Relaxed crystal structures

Cr2SiO4 (Fddd), relaxed in PBE+U:
{"group": "Fddd", "origin": 2, "cell": {"a": 5.715, "b": 11.315, "c": 10.06}, "sites": [["Si", "8a", 0.125, 0.125, 0.125], ["Cr", "16g", 0.125, 0.125, 0.4803], ["O", "32h", -0.0442, 0.0489, 0.2262]]}

ScCrO3 (R3c), relaxed in r2SCAN+U:
{"group": "R3c", "cell": {"a": 5.164, "c": 13.711}, "sites": [["Sc", "6a", 0, 0, 0.29], ["Cr", "6a", 0, 0, -0.0022], ["O", "18b", 0.0484, 0.3543, 0.0698]]}

LiCr2O4 (C2/c), relaxed in r2SCAN+U:
{"group": "C2/c", "cell": {"a": 8.131, "b": 8.151, "c": 5.828, "beta": 134.38}, "sites": [["Li", "4e", 0, 0.622, 0.25], ["Cr", "4a", 0, 0, 0], ["Cr", "4d", 0.25, 0.25, 0.5], ["O", "8f", 0.0023, 0.2431, 0.4727], ["O", "8f", 0.7283, 0.5176, 0.4713]]}

FeCrO4 (I41md), relaxed in r2SCAN+U:
{"group": "I4_1md", "cell": {"a": 6.25, "c": 5.942}, "sites": [["Fe", "4a", 0, 0, 0], ["Cr", "4a", 0, 0, 0.5024], ["O", "8b", 0, 0.3024, 1.0012], ["O", "8b", 0, 0.2992, 0.514]]}

CrVO4 (Cc), relaxed in r2SCAN+U:
{"group": "Cc", "cell": {"a": 5.776, "b": 9.079, "c": 5.458, "beta": 122.88}, "sites": [["Cr", "4a", 0, 0.8817, 0], ["V", "4a", 0.5051, 0.8774, 0.0445], ["O", "4a", 0.169, 0.0288, 0.3052], ["O", "4a", 0.8557, 0.7259, 0.6938], ["O", "4a", 0.6415, 0.0227, 0.3032], ["O", "4a", 0.3196, 0.7163, 0.6742]]}

NaCr2O5 (C2/c), relaxed in r2SCAN+U:
{"group": "C2/c", "cell": {"a": 6.625, "b": 8.747, "c": 6.955, "beta": 112.86}, "sites": [["Na", "4e", 0, 0.1743, 0.25], ["Cr", "4b", 0, 0.5, 0], ["Cr", "4e", 0, 0.1789, 0.75], ["O", "4e", 0.5, 0.0662, 0.75], ["O", "8f", 0.1893, 0.0651, 0.9183], ["O", "8f", 0.3951, 0.207, 0.3817]]}

LiCrO2 (Fd-3m), relaxed in PBE+U:
{"group": "Fd-3m", "origin": 2, "cell": {"a": 8.322}, "sites": [["Li", "16c", 0, 0, 0], ["Cr", "16d", 0.5, 0.5, 0.5], ["O", "32e", 0.2577, 0.2577, 0.2577]]}

CoCrO4 (Cmcm), relaxed in r2SCAN+U:
{"group": "Cmcm", "cell": {"a": 5.504, "b": 8.248, "c": 6.287}, "sites": [["Co", "4a", 0, 0, 0], ["Cr", "4c", 0, 0.3593, 0.25], ["O", "8f", 0, 0.2457, 0.042], ["O", "8g", 0.2527, 0.4756, 0.25]]}
